Relaxed surfaces of LaCoGa (C2/m)

Miller indices refer to the conventional cell with roughly a = 11.3 Å, b = 4.4 Å, c = 5.0 Å, beta = 102.8°. A slab's termination, or an adsorbate's site, needn't be the most stable one. Unless it was free, the lattice is the bulk crystal's, which may come from another functional.

A (001) slab (8 Co, 8 Ga and 8 La atoms), relaxed in RPBE:
24
Lattice="4.4142 0 0 0 11.4609 0 0 0 23.798" pbc="T T F"
La 0 2.32 7.871
La 2.207 8.05 7.871
Ga 0 5.558 8.526
Ga 2.207 11.288 8.526
Co 2.207 4.492 8.882
Co 0 10.223 8.882
Co 0 3.436 9.918
Co 2.207 9.166 9.918
Ga 2.207 2.4 10.278
Ga 0 8.131 10.278
La 0 0.04 10.958
La 2.207 5.77 10.958
La 0 3.129 12.84
La 2.207 8.86 12.84
Ga 2.207 0.769 13.52
Ga 0 6.499 13.52
Co 2.207 5.464 13.88
Co 0 11.195 13.88
Co 0 4.408 14.916
Co 2.207 10.138 14.916
Ga 2.207 3.342 15.272
Ga 0 9.073 15.272
La 0 0.85 15.927
La 2.207 6.58 15.927

A (001) slab with N added as an adsorbate (16 Co, 16 Ga, 16 La and 1 N atoms), relaxed in RPBE with the first 24 atoms held:
49
Lattice="8.8285 0 0 0 11.4609 0 0 0 23.798" pbc="T T F"
La 0 2.32 6.621
La 4.414 2.32 6.621
La 2.207 8.05 6.621
La 6.621 8.05 6.621
Ga 0 5.558 7.276
Ga 4.414 5.558 7.276
Ga 2.207 11.288 7.276
Ga 6.621 11.288 7.276
Co 2.207 4.492 7.632
Co 6.621 4.492 7.632
Co 0 10.223 7.632
Co 4.414 10.223 7.632
Co 0 3.436 8.668
Co 4.414 3.436 8.668
Co 2.207 9.166 8.668
Co 6.621 9.166 8.668
Ga 2.207 2.4 9.028
Ga 6.621 2.4 9.028
Ga 0 8.131 9.028
Ga 4.414 8.131 9.028
La 0 0.04 9.708
La 4.414 0.04 9.708
La 2.207 5.77 9.708
La 6.621 5.77 9.708
La 4.389 3.103 11.536
La 8.82 3.129 11.547
La 2.169 8.861 11.609
La 6.645 8.854 11.598
Ga 2.196 0.783 12.332
Ga 6.658 0.773 12.289
Ga 8.815 6.399 12.321
Ga 4.392 6.544 12.252
Co 2.196 5.424 12.634
Co 6.602 5.443 12.567
Co 4.425 11.172 12.578
Co 0.005 11.19 12.707
Co 4.427 4.457 13.58
Co 2.205 10.138 13.687
Co 6.621 10.139 13.666
Ga 6.528 3.305 13.925
Ga 2.398 3.243 14.001
Co 8.72 4.394 13.992
Ga 4.411 9.01 13.965
Ga 8.825 9.12 14.092
La 4.468 0.685 14.687
La 2.179 6.508 14.689
La 6.638 6.512 14.677
La 0.064 1.126 14.854
N 0.76 3.32 15.103

A (001) slab with N added as an adsorbate (16 Co, 16 Ga, 16 La and 1 N atoms), relaxed in RPBE with the first 24 atoms held:
49
Lattice="8.8285 0 0 0 11.4609 0 0 0 23.798" pbc="T T F"
La 0 2.32 6.621
La 4.414 2.32 6.621
La 2.207 8.05 6.621
La 6.621 8.05 6.621
Ga 0 5.558 7.276
Ga 4.414 5.558 7.276
Ga 2.207 11.288 7.276
Ga 6.621 11.288 7.276
Co 2.207 4.492 7.632
Co 6.621 4.492 7.632
Co 0 10.223 7.632
Co 4.414 10.223 7.632
Co 0 3.436 8.668
Co 4.414 3.436 8.668
Co 2.207 9.166 8.668
Co 6.621 9.166 8.668
Ga 2.207 2.4 9.028
Ga 6.621 2.4 9.028
Ga 0 8.131 9.028
Ga 4.414 8.131 9.028
La 0 0.04 9.708
La 4.414 0.04 9.708
La 2.207 5.77 9.708
La 6.621 5.77 9.708
La 0 3.064 11.542
La 4.414 3.132 11.548
La 2.201 8.859 11.608
La 6.628 8.859 11.608
Ga 0 6.43 12.189
Ga 2.21 0.763 12.261
Ga 6.619 0.763 12.262
Ga 4.414 6.549 12.361
Co 2.195 5.478 12.623
Co 6.634 5.478 12.623
Co 4.414 11.208 12.653
Co 0 11.168 12.816
Co 0 4.387 13.575
Co 4.414 4.436 13.596
Co 2.19 10.139 13.643
Co 6.639 10.139 13.644
Ga 2.228 3.402 13.984
Ga 6.601 3.402 13.984
Ga 4.414 9.104 14.018
Ga 0 9.169 14.326
La 4.414 0.909 14.661
La 0 1.092 14.693
La 2.048 6.75 14.908
La 6.781 6.75 14.908
N 0 7.522 15.366

A (001) slab with N added as an adsorbate (16 Co, 16 Ga, 16 La and 1 N atoms), relaxed in RPBE with the first 24 atoms held:
49
Lattice="8.8285 0 0 0 11.4609 0 0 0 23.798" pbc="T T F"
La 0 2.32 6.621
La 4.414 2.32 6.621
La 2.207 8.05 6.621
La 6.621 8.05 6.621
Ga 0 5.558 7.276
Ga 4.414 5.558 7.276
Ga 2.207 11.288 7.276
Ga 6.621 11.288 7.276
Co 2.207 4.492 7.632
Co 6.621 4.492 7.632
Co 0 10.223 7.632
Co 4.414 10.223 7.632
Co 0 3.436 8.668
Co 4.414 3.436 8.668
Co 2.207 9.166 8.668
Co 6.621 9.166 8.668
Ga 2.207 2.4 9.028
Ga 6.621 2.4 9.028
Ga 0 8.131 9.028
Ga 4.414 8.131 9.028
La 0 0.04 9.708
La 4.414 0.04 9.708
La 2.207 5.77 9.708
La 6.621 5.77 9.708
La 0 3.213 11.519
La 4.414 3.153 11.561
La 2.209 8.84 11.604
La 6.62 8.84 11.604
Ga 2.198 0.814 12.218
Ga 6.63 0.814 12.218
Ga 0 6.428 12.334
Ga 4.414 6.482 12.373
Co 0 11.261 12.527
Co 4.414 11.262 12.545
Co 2.214 5.418 12.617
Co 6.614 5.418 12.617
Co 2.21 10.209 13.637
Co 6.618 10.209 13.637
Co 4.414 4.379 13.686
Ga 2.179 3.337 13.973
Ga 6.649 3.337 13.973
Ga 0 9.197 13.966
Ga 4.414 9.174 13.988
Co 0 4.438 14.156
La 0 0.891 14.641
La 4.414 0.865 14.647
La 2.103 6.716 14.858
La 6.725 6.716 14.858
N 0 5.927 15.143

A (001) slab (16 Co, 16 Ga and 16 La atoms), relaxed in RPBE with the first 24 atoms held:
48
Lattice="8.8285 0 0 0 11.4609 0 0 0 23.798" pbc="T T F"
La 0 2.32 6.621
La 4.414 2.32 6.621
La 2.207 8.05 6.621
La 6.621 8.05 6.621
Ga 0 5.558 7.276
Ga 4.414 5.558 7.276
Ga 2.207 11.288 7.276
Ga 6.621 11.288 7.276
Co 2.207 4.492 7.632
Co 6.621 4.492 7.632
Co 0 10.223 7.632
Co 4.414 10.223 7.632
Co 0 3.436 8.668
Co 4.414 3.436 8.668
Co 2.207 9.166 8.668
Co 6.621 9.166 8.668
Ga 2.207 2.4 9.028
Ga 6.621 2.4 9.028
Ga 0 8.131 9.028
Ga 4.414 8.131 9.028
La 0 0.04 9.708
La 4.414 0.04 9.708
La 2.207 5.77 9.708
La 6.621 5.77 9.708
La 0 3.118 11.596
La 4.414 3.114 11.596
La 2.204 8.849 11.593
La 6.624 8.849 11.593
Ga 2.204 0.746 12.28
Ga 6.625 0.746 12.28
Ga 0 6.478 12.274
Ga 4.414 6.481 12.272
Co 2.209 5.429 12.626
Co 6.62 5.429 12.626
Co 0 11.152 12.632
Co 4.414 11.161 12.625
Co 0 4.394 13.684
Co 4.414 4.387 13.678
Co 2.209 10.116 13.682
Co 6.62 10.116 13.682
Ga 2.204 3.311 14.026
Ga 6.625 3.311 14.027
Ga 0 9.037 14.039
Ga 4.414 9.042 14.023
La 0 0.804 14.686
La 4.414 0.812 14.679
La 2.21 6.538 14.681
La 6.619 6.538 14.681
